Relaxed structures: Pmmn RuB2(001) on P212121 BaGeO3(001)

2 cells of RuB2(001) on 1 of BaGeO3(001), with [010] along [100]; the film is strained by −0.4% and −1.1% in the plane and +0.5% along its normal. The learned potential PET-MAD placed the film on the substrate, for up to three pairs of terminations. DFT then relaxed up to 6 Å on each side of the interface, with the rest of the substrate held and the rest of the film rigid, and the same atoms of each slab alone.

The interface (24 B, 6 Ba, 6 Ge, 18 O and 12 Ru atoms), relaxed in r2SCAN+rVV10:
66
Lattice="4.5937 0 0 0 5.7 0 0 0 43.2" pbc="T T F"
O 1.079 5.239 6.735
Ba 3.303 1.008 7.138
O 1.075 2.298 7.666
Ge 0.784 3.985 7.85
O 3.581 4.011 8.189
O 1.282 4.425 9.55
Ge 3.059 4.561 9.818
O 3.354 0.567 9.902
Ba 0.997 1.796 10.623
O 3.405 3.496 11.122
O 1.17 0.644 12.996
Ba 3.554 4.665 13.473
O 1.196 3.449 14.127
Ge 1.488 1.754 14.276
O 3.272 1.648 14.594
O 0.975 1.202 15.918
Ge 3.785 1.097 16.235
O 3.493 5.101 16.384
Ba 1.257 3.885 17.039
O 3.467 2.206 17.515
O 1.123 5.034 19.409
Ba 3.291 1.029 19.859
O 1.046 2.247 20.506
Ge 0.79 3.942 20.707
O 3.619 4.196 21.022
O 1.329 4.459 22.335
Ge 3.077 4.3 22.744
O 3.418 0.083 23.527
Ba 1.062 1.45 23.578
O 3.379 2.829 23.558
Ru 3.379 0.019 25.756
Ru 3.377 2.881 25.759
B 0.226 1.45 26.5
B 1.936 1.449 26.498
B 0.232 4.299 26.469
B 1.923 4.3 26.461
B 2.473 0.021 27.637
B 4.28 0.022 27.639
B 2.473 2.876 27.639
B 4.279 2.876 27.641
Ru 1.08 1.449 28.523
Ru 1.08 4.299 28.516
Ru 3.376 0.023 29.714
Ru 3.376 2.873 29.715
B 1.98 1.442 30.577
B 0.178 1.454 30.576
B 0.178 4.304 30.576
B 1.98 4.292 30.577
B 2.474 0.031 31.691
B 4.279 0.014 31.691
B 2.474 2.881 31.691
B 4.279 2.864 31.691
Ru 1.079 1.447 32.551
Ru 1.079 4.297 32.551
Ru 3.378 0.025 33.729
Ru 3.378 2.875 33.729
B 0.155 1.449 34.619
B 2.005 1.449 34.619
B 0.155 4.299 34.619
B 2.005 4.299 34.619
B 2.535 0.023 35.772
B 4.218 0.024 35.776
B 2.535 2.873 35.772
B 4.218 2.873 35.776
Ru 1.08 1.45 36.454
Ru 1.08 4.3 36.454

The strained slab of Pmmn RuB2(001) alone (24 B and 12 Ru atoms), relaxed in r2SCAN+rVV10:
36
Lattice="4.5937 0 0 0 5.7 0 0 0 24" pbc="T T F"
Ru 3.358 0.013 6.654
Ru 3.358 2.863 6.654
B 0.206 1.438 7.348
B 1.915 1.438 7.349
B 0.206 4.288 7.348
B 1.915 4.288 7.349
B 2.438 0.013 8.51
B 4.277 0.013 8.51
B 2.438 2.863 8.51
B 4.277 2.864 8.51
Ru 1.061 1.438 9.387
Ru 1.061 4.288 9.387
Ru 3.357 0.013 10.578
Ru 3.357 2.863 10.578
B 0.159 1.444 11.442
B 1.962 1.432 11.444
B 0.159 4.294 11.442
B 1.962 4.282 11.444
B 2.456 0.021 12.558
B 4.261 0.004 12.557
B 2.456 2.871 12.558
B 4.261 2.854 12.557
Ru 1.061 1.437 13.418
Ru 1.061 4.287 13.418
Ru 3.36 0.015 14.595
Ru 3.36 2.865 14.595
B 0.137 1.439 15.485
B 1.986 1.439 15.486
B 0.137 4.289 15.485
B 1.986 4.289 15.486
B 2.517 0.013 16.638
B 4.199 0.014 16.642
B 2.517 2.863 16.638
B 4.199 2.864 16.642
Ru 1.061 1.44 17.32
Ru 1.061 4.29 17.32
